Relaxed structures: Pm-3m NiAl(110) on R-3c Al2O3(01-12)

6 cells of NiAl(110) on 3 of Al2O3(01-12), with [1-11] along [01-1-1]; the film is strained by +3.4% and +1.8% in the plane and −1.1% along its normal. The learned potential PET-MAD placed the film on the substrate, for up to three pairs of terminations. DFT then relaxed up to 6 Å on each side of the interface, with the rest of the substrate held and the rest of the film rigid, and the same atoms of each slab alone.

The interface (96 Al, 36 Ni and 90 O atoms), relaxed in r2SCAN+rVV10:
222
Lattice="0 5.1145 0 -14.2472 0 0 0 0 40.96" pbc="T T F"
O -11.106 1.017 6.502
O -6.357 1.017 6.502
O -1.608 1.017 6.502
O -10.264 3.575 6.504
O -5.515 3.575 6.504
O -0.766 3.575 6.504
Al -9.633 0.123 6.911
Al -4.884 0.123 6.911
Al -0.135 0.123 6.911
Al -11.737 2.68 6.911
Al -6.988 2.68 6.911
Al -2.239 2.68 6.911
O -13.317 1.597 7.417
O -8.568 1.597 7.417
O -3.819 1.597 7.417
O -12.803 4.154 7.417
O -8.053 4.154 7.417
O -3.304 4.154 7.417
Al -11.89 0.474 8.192
Al -7.141 0.474 8.192
Al -2.392 0.474 8.192
Al -14.229 3.032 8.193
Al -9.48 3.032 8.193
Al -4.731 3.032 8.193
O -11.137 2.291 8.641
O -6.388 2.291 8.641
O -1.639 2.291 8.641
O -10.233 4.849 8.642
O -5.484 4.849 8.642
O -0.735 4.849 8.642
O -12.609 0.562 9.918
O -7.86 0.562 9.918
O -3.111 0.562 9.918
O -13.511 3.118 9.918
O -8.762 3.118 9.918
O -4.013 3.118 9.918
Al -11.872 2.348 10.304
Al -7.122 2.348 10.304
Al -2.373 2.348 10.304
Al -9.499 4.905 10.305
Al -4.75 4.905 10.305
Al -0.001 4.905 10.305
O -10.418 1.233 11.012
O -5.669 1.233 11.012
O -0.92 1.233 11.012
O -10.953 3.791 11.012
O -6.203 3.791 11.012
O -1.454 3.791 11.012
Al -11.873 0.119 11.72
Al -7.124 0.119 11.72
Al -2.374 0.119 11.72
Al -9.498 2.676 11.72
Al -4.749 2.676 11.72
Al 0 2.676 11.72
O -12.6 1.909 12.075
O -7.851 1.909 12.075
O -3.102 1.909 12.075
O -13.52 4.466 12.075
O -8.771 4.466 12.075
O -4.022 4.466 12.075
O -11.145 0.206 13.42
O -6.396 0.206 13.42
O -1.647 0.206 13.42
O -10.225 2.763 13.42
O -5.476 2.763 13.42
O -0.727 2.763 13.42
Al -11.873 1.996 13.775
Al -7.124 1.996 13.775
Al -2.374 1.996 13.775
Al -9.498 4.553 13.775
Al -4.749 4.553 13.775
Al 0 4.553 13.775
O -13.327 0.881 14.483
O -8.578 0.881 14.483
O -3.829 0.881 14.483
O -12.793 3.438 14.483
O -8.044 3.438 14.483
O -3.295 3.438 14.483
Al -9.498 2.323 15.191
Al -4.749 2.323 15.191
Al 0 2.323 15.191
Al -11.873 4.881 15.191
Al -7.124 4.881 15.191
Al -2.374 4.881 15.191
O -11.145 1.556 15.547
O -6.396 1.556 15.547
O -1.647 1.556 15.547
O -10.225 4.114 15.547
O -5.476 4.114 15.547
O -0.727 4.114 15.547
O -13.52 2.411 16.892
O -8.771 2.411 16.892
O -4.022 2.411 16.892
O -12.6 4.968 16.892
O -7.851 4.968 16.892
O -3.102 4.968 16.892
Al -11.873 1.643 17.247
Al -7.124 1.643 17.247
Al -2.374 1.643 17.247
Al -9.498 4.201 17.247
Al -4.749 4.201 17.247
Al 0 4.201 17.247
O -5.669 0.523 17.945
O -6.205 3.081 17.941
O -10.421 0.53 17.955
O -0.916 0.531 17.957
O -10.959 3.089 17.957
O -1.452 3.084 17.956
Al -4.745 1.959 18.636
Al -7.136 4.516 18.644
Al -14.243 1.978 18.68
Al -9.507 1.973 18.669
Al -11.878 4.535 18.68
Al -2.368 4.527 18.659
O -12.607 1.21 19.049
O -7.854 1.197 19.019
O -3.102 1.202 19.026
O -8.782 3.762 19.03
O -4.018 3.753 19.008
O -13.519 3.763 19.053
O -5.483 2.035 20.32
O -6.396 4.568 20.323
O -1.657 4.604 20.349
O -10.233 2.049 20.357
O -0.715 2.063 20.384
O -11.173 4.63 20.378
Al -7.124 1.269 20.71
Al -2.348 1.282 20.724
Al -4.763 3.812 20.682
Al -9.547 3.864 20.735
Al -11.867 1.287 20.765
Al -0.01 3.856 20.765
O -3.854 0.125 21.427
O -8.557 0.167 21.448
O -8.038 2.713 21.436
O -3.343 2.702 21.44
O -13.306 0.172 21.527
O -12.816 2.712 21.559
Al -4.781 1.585 22.056
Al -7.111 4.185 22.081
Al -2.446 4.197 22.147
Al -0.057 1.619 22.208
Al -9.454 1.693 22.15
Al -11.86 4.194 22.259
O -6.307 0.714 22.413
O -10.267 3.356 22.442
O -1.683 0.818 22.455
O -5.577 3.248 22.507
O -0.817 3.428 22.501
O -11.004 0.792 22.554
Al -0.877 3.923 24.334
Ni -5.832 0.555 24.422
Al -10.615 0.785 24.417
Al -5.763 3.009 24.352
Al -3.319 0.858 24.536
Ni -10.536 3.37 24.545
Ni -0.84 1.34 24.643
Ni -8.263 1.817 24.62
Al -12.878 2.437 24.647
Al -8.194 4.357 24.634
Ni -3.292 3.461 24.659
Ni -12.91 4.941 24.702
Ni -4.665 1.905 26.379
Al -4.645 4.441 26.412
Ni -9.372 0.004 26.536
Al -6.979 0.895 26.509
Ni -11.67 1.586 26.517
Al -2.154 2.438 26.466
Al -9.365 2.572 26.541
Ni -6.97 3.412 26.54
Al -11.677 4.16 26.545
Ni -2.125 4.999 26.468
Al -14.045 0.772 26.612
Ni -14.091 3.355 26.584
Al -3.411 0.86 28.433
Ni -3.415 3.425 28.369
Al -10.517 0.819 28.53
Ni -8.155 1.687 28.514
Ni -1.035 1.681 28.51
Al -12.881 2.501 28.513
Al -5.762 2.557 28.496
Ni -10.525 3.366 28.533
Al -1.04 4.231 28.524
Al -8.15 4.256 28.504
Ni -12.872 5.044 28.53
Ni -5.776 5.108 28.486
Al -14.074 0.843 30.486
Al -6.951 0.843 30.486
Ni -11.699 1.694 30.498
Ni -4.576 1.694 30.498
Al -9.325 2.547 30.486
Al -2.202 2.547 30.486
Ni -14.074 3.399 30.498
Ni -6.95 3.399 30.498
Al -11.7 4.252 30.486
Al -4.576 4.252 30.486
Ni -9.325 5.104 30.498
Ni -2.201 5.104 30.498
Ni -8.137 1.697 32.438
Ni -1.014 1.697 32.438
Ni -10.512 3.402 32.438
Ni -3.388 3.402 32.438
Ni -12.886 5.107 32.438
Ni -5.763 5.107 32.438
Al -10.512 0.844 32.492
Al -3.388 0.844 32.492
Al -12.886 2.549 32.492
Al -5.763 2.549 32.492
Al -8.137 4.254 32.492
Al -1.014 4.254 32.492
Ni -11.695 1.7 34.382
Ni -4.572 1.7 34.382
Ni -14.07 3.405 34.382
Ni -6.946 3.405 34.382
Ni -9.321 5.11 34.382
Ni -2.197 5.11 34.382
Al -14.072 0.849 34.5
Al -6.948 0.849 34.5
Al -9.323 2.553 34.5
Al -2.199 2.553 34.5
Al -11.697 4.258 34.5
Al -4.574 4.258 34.5

The strained slab of Pm-3m NiAl(110) alone (36 Al and 36 Ni atoms), relaxed in r2SCAN+rVV10:
72
Lattice="0 5.1145 0 -14.2472 0 0 0 0 23.04" pbc="T T F"
Al -10.543 0.844 6.492
Al -3.419 0.843 6.492
Al -12.917 2.548 6.492
Al -5.794 2.548 6.492
Al -8.168 4.253 6.492
Al -1.045 4.253 6.492
Ni -8.168 1.695 6.648
Ni -1.044 1.695 6.648
Ni -10.543 3.401 6.648
Ni -3.419 3.4 6.648
Ni -12.917 5.105 6.648
Ni -5.794 5.106 6.648
Al -14.105 0.842 8.529
Al -6.982 0.842 8.529
Al -9.356 2.547 8.529
Al -2.232 2.546 8.529
Al -11.731 4.252 8.529
Al -4.607 4.252 8.529
Ni -11.731 1.695 8.553
Ni -4.607 1.694 8.553
Ni -14.105 3.399 8.553
Ni -6.981 3.399 8.553
Ni -9.356 5.104 8.553
Ni -2.232 5.103 8.553
Al -10.543 0.841 10.53
Al -3.42 0.841 10.53
Ni -8.169 1.693 10.514
Ni -1.045 1.694 10.514
Al -12.918 2.547 10.53
Al -5.794 2.546 10.53
Ni -10.543 3.399 10.514
Ni -3.42 3.398 10.514
Al -8.169 4.251 10.53
Al -1.045 4.251 10.53
Ni -12.918 5.104 10.514
Ni -5.795 5.104 10.514
Al -14.105 0.842 12.51
Al -6.981 0.842 12.51
Ni -11.73 1.694 12.522
Ni -4.606 1.694 12.522
Al -9.356 2.547 12.51
Al -2.232 2.547 12.51
Ni -14.105 3.398 12.522
Ni -6.981 3.398 12.522
Al -11.73 4.251 12.51
Al -4.607 4.251 12.51
Ni -9.355 5.103 12.522
Ni -2.232 5.103 12.522
Al -10.543 0.843 14.516
Al -3.419 0.843 14.516
Ni -8.168 1.696 14.462
Ni -1.044 1.696 14.462
Al -12.917 2.548 14.516
Al -5.793 2.548 14.516
Ni -10.543 3.401 14.462
Ni -3.419 3.401 14.462
Al -8.168 4.253 14.516
Al -1.045 4.253 14.516
Ni -12.917 5.106 14.462
Ni -5.793 5.106 14.462
Ni -11.726 1.7 16.406
Ni -4.602 1.7 16.406
Ni -14.101 3.404 16.406
Ni -6.977 3.404 16.406
Ni -9.351 5.109 16.406
Ni -2.228 5.109 16.406
Al -14.102 0.848 16.524
Al -6.979 0.848 16.524
Al -9.353 2.553 16.524
Al -2.23 2.553 16.524
Al -11.728 4.257 16.524
Al -4.604 4.257 16.524
